Relaxed crystal structures

Ti3O3N2 (Cmcm), relaxed in r2SCAN+U:
{"group": "Cmcm", "cell": {"a": 3.822, "b": 9.778, "c": 9.849}, "sites": [["Ti", "4c", 0, 0.1983, 0.25], ["Ti", "8f", 0, 0.1434, 0.5534], ["O", "4c", 0, 0.7513, 0.25], ["O", "8f", 0, 0.045, 0.1176], ["N", "8f", 0, 0.3065, 0.0773]]}
